Relaxed structures from a DFT study of the ligand transfer O* + NbF5 → O-NbF4* + F*, which hands F to a top Si atom (originally bonded to 4 O) on amorphous SiO2 with 1.4 free OH per nm²

They can include metastable forms and reference structures, such as a clean host or a free molecule. Learned potentials proposed many of the starting structures, and made any amorphous part.

A slab (F5H8NbO58Si29), relaxed in r2SCAN+rVV10 with the first 34 atoms held:
101
Lattice="12.0481 0 0 -0.1842 12.0409 0 0 0 27.5" pbc="T T F"
H 6.495 8.504 6
H 1.397 2.37 6.221
H 5.891 4.253 6.189
H 11.44 11.547 6.235
O 0.269 11.591 6.618
O 0.771 2.226 6.933
O 8.161 3.645 7.092
H 10.633 4.226 7.212
Si 6.606 3.958 7.436
Si 6.571 8.685 7.449
Si 0.771 0.764 7.654
O 7.192 10.182 7.743
H 2.94 4.14 7.884
Si 9.444 3.98 8.027
O 5.941 2.668 8.148
O 7.549 7.546 8.092
O 5.076 8.57 8.086
O 2.237 0.405 8.21
O 6.488 5.182 8.481
O 9.145 0.083 8.704
O 11.695 0.874 8.784
O 9.067 5.368 8.81
O 3.884 10.753 8.875
O 9.703 2.679 8.951
Si 7.654 6.183 8.968
Si 7.948 10.878 9
Si 3.326 0.06 9.347
Si 10.2 1.178 9.301
Si 4.285 9.267 9.312
O 8.806 9.659 9.647
O 2.968 8.441 9.835
O 6.863 11.426 10.101
O 5.329 9.28 10.562
O 2.308 11.819 10.685
Si 2.976 4.289 9.362
O 3.054 5.882 9.537
Si 5.344 2.504 9.634
O 4.486 1.141 9.652
O 4.34 3.699 10.005
O 1.749 3.637 10.218
O 6.61 2.634 10.631
O 7.393 6.405 10.552
Si 2.863 7.045 10.61
O 10.443 1.055 10.866
O 1.407 6.833 11.298
Si 9.124 9.526 11.27
O 9.181 3.218 11.588
O 4.1 7.123 11.669
O 10.55 10.151 11.703
Si 7.07 11.615 11.684
Si 7.729 2.518 11.768
Si 1.37 3.308 11.778
O 9.023 7.996 11.781
O 8.095 0.937 11.903
Si 10.465 2.257 11.942
O 11.815 3.118 11.872
Si 7.746 7.01 12.009
Si 5.055 8.42 11.956
O 7.977 10.344 12.084
Si 2.036 0.291 12.166
O 2.116 1.925 12.215
O 6.464 7.875 12.524
O 0.324 11.895 12.511
O 1.76 4.638 12.673
O 5.796 11.885 12.658
Si 1.204 6.173 12.767
O 4.317 9.377 13.021
Si 11.342 10.737 13.002
O 8.085 5.901 13.141
O 7.172 3.008 13.176
O 10.263 1.468 13.318
O 2.836 11.63 13.253
O 11.729 6.153 13.353
O 0.235 9.521 13.533
O 1.945 7.28 13.73
Si 3.619 10.436 14.027
O 10.236 11.235 14.137
Si 9.334 0.457 14.227
Si 6.267 0.058 14.29
Si 1.217 8.585 14.417
O 7.691 11.665 14.359
F 10.617 3.802 14.521
Si 7.521 2.659 14.725
F 0.931 2.765 14.758
Si 8.233 5.7 14.763
Si 11.339 6.438 14.91
O 2.477 9.558 14.875
O 4.857 11.157 14.88
O 6.26 1.566 14.967
O 9.751 6.277 15.128
O 8.813 1.747 15.171
O 7.834 4.177 15.268
H 7.211 7.566 15.447
O 0.094 7.805 15.392
O 7.175 6.616 15.572
O 0.011 5.266 15.881
Nb 11.568 3.06 15.973
F 11.287 1.231 16.15
H 0.668 5.571 16.515
F 10.196 3.559 17.139
F 0.78 3.321 17.323

A slab (F5H8NbO58Si29), relaxed in r2SCAN+rVV10 with the first 34 atoms held:
101
Lattice="12.0481 0 0 -0.1842 12.0409 0 0 0 27.5" pbc="T T F"
H 6.495 8.504 6
H 1.397 2.37 6.221
H 5.891 4.253 6.189
H 11.44 11.547 6.235
O 0.269 11.591 6.618
O 0.771 2.226 6.933
O 8.161 3.645 7.092
H 10.633 4.226 7.212
Si 6.606 3.958 7.436
Si 6.571 8.685 7.449
Si 0.771 0.764 7.654
O 7.192 10.182 7.743
H 2.94 4.14 7.884
Si 9.444 3.98 8.027
O 5.941 2.668 8.148
O 7.549 7.546 8.092
O 5.076 8.57 8.086
O 2.237 0.405 8.21
O 6.488 5.182 8.481
O 9.145 0.083 8.704
O 11.695 0.874 8.784
O 9.067 5.368 8.81
O 3.884 10.753 8.875
O 9.703 2.679 8.951
Si 7.654 6.183 8.968
Si 7.948 10.878 9
Si 3.326 0.06 9.347
Si 10.2 1.178 9.301
Si 4.285 9.267 9.312
O 8.806 9.659 9.647
O 2.968 8.441 9.835
O 6.863 11.426 10.101
O 5.329 9.28 10.562
O 2.308 11.819 10.685
Si 2.98 4.292 9.354
O 3.081 5.884 9.521
Si 5.341 2.504 9.634
O 4.486 1.14 9.651
O 4.334 3.694 10.007
O 1.745 3.64 10.202
O 6.593 2.648 10.645
O 7.392 6.381 10.56
Si 2.872 7.04 10.6
O 10.468 1.082 10.87
O 1.413 6.796 11.266
Si 9.106 9.521 11.279
O 9.173 3.248 11.539
Si 7.74 2.513 11.749
O 4.097 7.127 11.671
O 10.516 10.16 11.74
Si 7.069 11.618 11.682
O 8.114 0.936 11.85
Si 1.374 3.32 11.762
O 9.017 7.98 11.751
Si 10.461 2.302 11.924
O 11.814 3.168 11.884
Si 7.739 7.013 12.011
Si 5.051 8.427 11.96
O 7.945 10.328 12.084
Si 2.013 0.286 12.158
O 2.085 1.926 12.225
O 6.452 7.861 12.519
O 0.297 11.903 12.493
O 5.784 11.922 12.634
O 1.814 4.625 12.667
Si 1.231 6.161 12.748
O 4.315 9.397 13.014
Si 11.324 10.754 13.023
O 7.23 2.978 13.186
O 8.063 5.911 13.172
O 2.796 11.622 13.249
O 10.204 1.602 13.337
O 11.772 6.095 13.339
O 0.21 9.55 13.58
O 1.957 7.304 13.68
Si 3.6 10.44 14.025
Si 9.328 0.532 14.234
O 10.252 11.34 14.156
Si 6.24 0.079 14.268
O 7.684 11.736 14.297
Si 1.204 8.574 14.415
F 9 8.608 14.637
Si 7.514 2.629 14.746
Si 8.361 5.609 14.738
Si 11.482 6.293 14.946
O 2.47 9.55 14.872
O 4.805 11.227 14.86
O 6.233 1.58 14.976
O 9.896 5.946 15.089
O 8.806 1.757 15.247
O 7.771 4.17 15.287
F 6.538 9.214 15.319
O 0.119 7.75 15.375
O 7.513 6.702 15.678
O 0.172 5.152 15.832
H 6.801 6.35 16.223
Nb 8.1 8.812 16.277
H 0.92 5.427 16.362
F 8.526 10.531 16.795
F 9.55 7.983 17.128
F 6.999 8.259 17.691

A slab (F5H8NbO58Si29), relaxed in r2SCAN+rVV10 with the first 34 atoms held:
101
Lattice="12.0481 0 0 -0.1842 12.0409 0 0 0 27.5" pbc="T T F"
H 6.495 8.504 6
H 1.397 2.37 6.221
H 5.891 4.253 6.189
H 11.44 11.547 6.235
O 0.269 11.591 6.618
O 0.771 2.226 6.933
O 8.161 3.645 7.092
H 10.633 4.226 7.212
Si 6.606 3.958 7.436
Si 6.571 8.685 7.449
Si 0.771 0.764 7.654
O 7.192 10.182 7.743
H 2.94 4.14 7.884
Si 9.444 3.98 8.027
O 5.941 2.668 8.148
O 7.549 7.546 8.092
O 5.076 8.57 8.086
O 2.237 0.405 8.21
O 6.488 5.182 8.481
O 9.145 0.083 8.704
O 11.695 0.874 8.784
O 9.067 5.368 8.81
O 3.884 10.753 8.875
O 9.703 2.679 8.951
Si 7.654 6.183 8.968
Si 7.948 10.878 9
Si 3.326 0.06 9.347
Si 10.2 1.178 9.301
Si 4.285 9.267 9.312
O 8.806 9.659 9.647
O 2.968 8.441 9.835
O 6.863 11.426 10.101
O 5.329 9.28 10.562
O 2.308 11.819 10.685
Si 2.969 4.288 9.353
O 3.039 5.881 9.534
Si 5.338 2.511 9.635
O 4.484 1.145 9.653
O 4.333 3.705 10.002
O 1.739 3.609 10.182
O 6.592 2.663 10.645
O 7.39 6.407 10.551
Si 2.845 7.044 10.608
O 10.472 1.085 10.87
O 1.389 6.81 11.295
Si 9.11 9.534 11.281
O 9.18 3.257 11.534
Si 7.743 2.531 11.748
O 4.082 7.128 11.67
O 10.527 10.161 11.75
Si 7.073 11.635 11.68
O 8.116 0.952 11.84
Si 1.383 3.312 11.753
O 9.01 8.001 11.788
Si 10.468 2.31 11.919
O 11.822 3.172 11.874
Si 7.731 7.017 12.008
Si 5.041 8.424 11.954
O 7.956 10.349 12.086
Si 2.034 0.291 12.164
O 2.105 1.925 12.212
O 6.441 7.862 12.523
O 0.324 11.894 12.507
O 1.856 4.631 12.615
O 5.798 11.938 12.645
Si 1.265 6.149 12.78
O 4.318 9.391 13.019
Si 11.333 10.763 13.034
O 8.059 5.892 13.132
O 7.232 2.99 13.186
O 10.209 1.607 13.33
O 2.834 11.64 13.255
O 11.833 5.994 13.455
O 0.191 9.547 13.619
O 1.959 7.344 13.665
Si 3.623 10.448 14.029
Si 9.341 0.546 14.24
O 10.261 11.349 14.16
Si 6.268 0.097 14.279
O 7.704 11.744 14.315
Si 1.22 8.587 14.429
Si 7.538 2.664 14.748
Si 8.243 5.721 14.749
F 0.902 2.937 14.769
O 2.48 9.571 14.879
O 4.866 11.184 14.866
O 6.257 1.598 14.979
Si 11.39 6.362 14.977
O 9.784 6.185 15.104
O 8.826 1.777 15.25
O 7.831 4.2 15.272
F 2.344 5.097 15.344
O 0.142 7.735 15.398
H 6.398 6.709 15.554
O 7.353 6.787 15.573
O 11.888 5.177 16.062
Nb 1.559 3.724 16.356
F 2.926 2.507 16.541
H 11.135 4.749 16.491
F 0.123 2.934 17.27
F 1.968 4.681 17.909

A slab (F5H8NbO58Si29), relaxed in r2SCAN+rVV10 with the first 34 atoms held:
101
Lattice="12.0481 0 0 -0.1842 12.0409 0 0 0 27.5" pbc="T T F"
H 6.495 8.504 6
H 1.397 2.37 6.221
H 5.891 4.253 6.189
H 11.44 11.547 6.235
O 0.269 11.591 6.618
O 0.771 2.226 6.933
O 8.161 3.645 7.092
H 10.633 4.226 7.212
Si 6.606 3.958 7.436
Si 6.571 8.685 7.449
Si 0.771 0.764 7.654
O 7.192 10.182 7.743
H 2.94 4.14 7.884
Si 9.444 3.98 8.027
O 5.941 2.668 8.148
O 7.549 7.546 8.092
O 5.076 8.57 8.086
O 2.237 0.405 8.21
O 6.488 5.182 8.481
O 9.145 0.083 8.704
O 11.695 0.874 8.784
O 9.067 5.368 8.81
O 3.884 10.753 8.875
O 9.703 2.679 8.951
Si 7.654 6.183 8.968
Si 7.948 10.878 9
Si 3.326 0.06 9.347
Si 10.2 1.178 9.301
Si 4.285 9.267 9.312
O 8.806 9.659 9.647
O 2.968 8.441 9.835
O 6.863 11.426 10.101
O 5.329 9.28 10.562
O 2.308 11.819 10.685
Si 2.956 4.303 9.366
O 4.473 1.151 9.648
Si 5.327 2.513 9.628
O 2.99 5.892 9.576
O 4.325 3.712 9.996
O 1.73 3.651 10.228
O 7.336 6.418 10.535
O 6.579 2.632 10.639
Si 2.843 7.065 10.648
O 10.474 1.097 10.874
Si 9.12 9.485 11.292
O 1.417 6.907 11.402
O 9.136 3.251 11.541
Si 7.716 2.494 11.748
O 4.09 7.126 11.692
Si 7.091 11.602 11.675
O 8.128 0.923 11.845
Si 1.332 3.356 11.785
O 8.974 7.944 11.788
O 10.542 10.073 11.816
Si 10.435 2.322 11.926
O 11.771 3.209 11.881
Si 5.036 8.436 11.943
Si 7.656 7.003 12.006
O 7.975 10.323 12.081
Si 2.029 0.302 12.164
O 2.022 1.945 12.235
O 6.432 7.922 12.53
O 0.353 11.815 12.534
O 5.807 11.883 12.626
O 1.733 4.669 12.712
Si 1.123 6.202 12.835
O 4.271 9.439 12.919
O 7.806 5.813 13.098
Si 11.333 10.718 13.099
O 7.172 2.913 13.18
O 11.589 6.006 13.18
O 2.906 11.745 13.239
O 10.208 1.636 13.352
O 0.164 9.54 13.795
O 1.666 7.286 13.933
Si 3.677 10.508 13.96
Si 9.321 0.565 14.235
O 10.253 11.38 14.171
Si 6.281 0.009 14.256
O 7.715 11.716 14.304
Si 10.825 6.13 14.591
Si 1.296 8.731 14.634
Si 7.986 5.419 14.673
Si 7.353 2.565 14.756
O 9.597 5.126 14.781
F 10.344 7.616 14.755
O 2.602 9.671 14.834
O 4.926 11.093 14.856
O 6.139 1.478 14.968
O 8.725 1.791 15.22
O 7.291 4.082 15.331
O 7.496 6.709 15.5
O 11.879 5.805 15.831
O 0.732 8.401 16.116
H 11.727 4.97 16.294
H 7.432 6.67 16.456
F 2.231 6.465 17.139
Nb 0.55 7.191 17.566
F 10.747 7.525 17.669
F 0.186 5.508 18.353
F 1.06 8.209 19.011

A slab (F5H8NbO58Si29), relaxed in r2SCAN+rVV10 with the first 34 atoms held:
101
Lattice="12.0481 0 0 -0.1842 12.0409 0 0 0 27.5" pbc="T T F"
H 6.495 8.504 6
H 1.397 2.37 6.221
H 5.891 4.253 6.189
H 11.44 11.547 6.235
O 0.269 11.591 6.618
O 0.771 2.226 6.933
O 8.161 3.645 7.092
H 10.633 4.226 7.212
Si 6.606 3.958 7.436
Si 6.571 8.685 7.449
Si 0.771 0.764 7.654
O 7.192 10.182 7.743
H 2.94 4.14 7.884
Si 9.444 3.98 8.027
O 5.941 2.668 8.148
O 7.549 7.546 8.092
O 5.076 8.57 8.086
O 2.237 0.405 8.21
O 6.488 5.182 8.481
O 9.145 0.083 8.704
O 11.695 0.874 8.784
O 9.067 5.368 8.81
O 3.884 10.753 8.875
O 9.703 2.679 8.951
Si 7.654 6.183 8.968
Si 7.948 10.878 9
Si 3.326 0.06 9.347
Si 10.2 1.178 9.301
Si 4.285 9.267 9.312
O 8.806 9.659 9.647
O 2.968 8.441 9.835
O 6.863 11.426 10.101
O 5.329 9.28 10.562
O 2.308 11.819 10.685
Si 3.058 4.291 9.371
O 3.113 5.886 9.525
O 4.47 1.138 9.641
Si 5.377 2.453 9.624
O 4.428 3.689 10.03
O 1.828 3.674 10.244
O 6.736 2.321 10.491
O 7.35 6.399 10.546
Si 2.854 7.037 10.602
O 10.397 1.102 10.883
O 1.393 6.785 11.28
Si 9.129 9.449 11.259
O 9.103 3.208 11.633
O 10.58 10.046 11.633
O 4.088 7.104 11.662
Si 7.071 11.529 11.697
Si 7.692 2.447 11.758
O 11.782 3.244 11.757
Si 1.351 3.372 11.773
O 8.983 7.923 11.783
Si 10.473 2.333 11.949
Si 5.015 8.421 11.944
Si 7.665 6.986 12.027
Si 2.005 0.318 12.148
O 7.994 10.283 12.075
O 8.155 0.852 12.163
O 2.025 1.96 12.237
O 0.299 11.884 12.432
O 6.42 7.905 12.523
O 5.762 11.78 12.6
O 1.709 4.673 12.733
Si 1.215 6.243 12.81
O 6.789 2.989 12.937
O 4.202 9.395 12.926
Si 11.276 10.764 12.928
O 7.858 5.827 13.143
O 2.837 11.71 13.238
O 10.358 1.649 13.372
O 11.801 6.252 13.56
O 1.982 7.442 13.627
O 0.172 9.596 13.593
Si 9.135 0.607 13.911
O 10.053 11.353 13.855
Si 3.608 10.477 13.965
Si 6.019 11.984 14.252
Si 1.298 8.734 14.391
O 7.612 11.663 14.401
Si 7.016 2.627 14.515
O 8.466 1.937 14.736
Si 7.822 5.405 14.723
O 5.912 1.459 14.8
F 9.979 7.537 14.881
O 2.503 9.69 14.877
O 4.852 11.034 14.863
Si 11.395 6.884 15.004
O 9.317 4.865 15.127
O 6.887 4.104 15.153
O 7.307 6.688 15.545
O 0.414 7.984 15.543
F 11.161 2.985 15.949
O 11.426 5.766 16.221
H 7.483 6.677 16.491
Nb 9.961 4.148 16.788
H 0.019 5.934 16.923
F 8.785 2.856 17.374
F 8.939 5.526 17.635
F 11.151 4.295 18.241

A slab (F5H8NbO58Si29), relaxed in r2SCAN+rVV10 with the first 34 atoms held:
101
Lattice="12.0481 0 0 -0.1842 12.0409 0 0 0 27.5" pbc="T T F"
H 6.495 8.504 6
H 1.397 2.37 6.221
H 5.891 4.253 6.189
H 11.44 11.547 6.235
O 0.269 11.591 6.618
O 0.771 2.226 6.933
O 8.161 3.645 7.092
H 10.633 4.226 7.212
Si 6.606 3.958 7.436
Si 6.571 8.685 7.449
Si 0.771 0.764 7.654
O 7.192 10.182 7.743
H 2.94 4.14 7.884
Si 9.444 3.98 8.027
O 5.941 2.668 8.148
O 7.549 7.546 8.092
O 5.076 8.57 8.086
O 2.237 0.405 8.21
O 6.488 5.182 8.481
O 9.145 0.083 8.704
O 11.695 0.874 8.784
O 9.067 5.368 8.81
O 3.884 10.753 8.875
O 9.703 2.679 8.951
Si 7.654 6.183 8.968
Si 7.948 10.878 9
Si 3.326 0.06 9.347
Si 10.2 1.178 9.301
Si 4.285 9.267 9.312
O 8.806 9.659 9.647
O 2.968 8.441 9.835
O 6.863 11.426 10.101
O 5.329 9.28 10.562
O 2.308 11.819 10.685
Si 3.058 4.291 9.371
O 3.112 5.887 9.525
O 4.47 1.138 9.641
Si 5.377 2.453 9.624
O 4.428 3.689 10.03
O 1.828 3.674 10.244
O 6.736 2.321 10.491
O 7.35 6.398 10.546
Si 2.854 7.037 10.603
O 10.397 1.102 10.883
O 1.393 6.785 11.281
Si 9.129 9.449 11.259
O 9.103 3.208 11.633
O 10.58 10.046 11.633
O 4.088 7.104 11.663
Si 7.071 11.529 11.697
Si 7.692 2.447 11.758
O 11.783 3.244 11.757
Si 1.351 3.372 11.773
O 8.983 7.924 11.783
Si 10.473 2.333 11.949
Si 5.015 8.421 11.944
Si 7.665 6.986 12.027
Si 2.006 0.318 12.148
O 7.994 10.283 12.075
O 8.155 0.852 12.162
O 2.025 1.96 12.238
O 0.299 11.885 12.432
O 6.419 7.905 12.523
O 5.762 11.78 12.6
O 1.709 4.673 12.734
Si 1.216 6.243 12.811
O 6.79 2.99 12.937
O 4.201 9.395 12.926
Si 11.276 10.764 12.928
O 7.857 5.828 13.144
O 2.837 11.71 13.238
O 10.358 1.649 13.372
O 11.801 6.252 13.561
O 1.983 7.442 13.628
O 0.173 9.596 13.592
Si 9.135 0.607 13.91
O 10.054 11.352 13.855
Si 3.609 10.477 13.965
Si 6.02 11.984 14.252
Si 1.298 8.734 14.391
O 7.612 11.663 14.401
Si 7.016 2.627 14.515
O 8.467 1.937 14.736
Si 7.822 5.405 14.724
O 5.912 1.458 14.8
F 9.979 7.539 14.879
O 2.504 9.69 14.877
O 4.852 11.035 14.864
Si 11.394 6.885 15.004
O 9.317 4.866 15.126
O 6.887 4.104 15.153
O 7.307 6.688 15.545
O 0.414 7.985 15.543
F 11.166 2.99 15.943
O 11.424 5.769 16.223
H 7.475 6.674 16.492
Nb 9.964 4.146 16.786
H 0.018 5.936 16.924
F 8.795 2.848 17.371
F 8.936 5.517 17.636
F 11.154 4.292 18.239
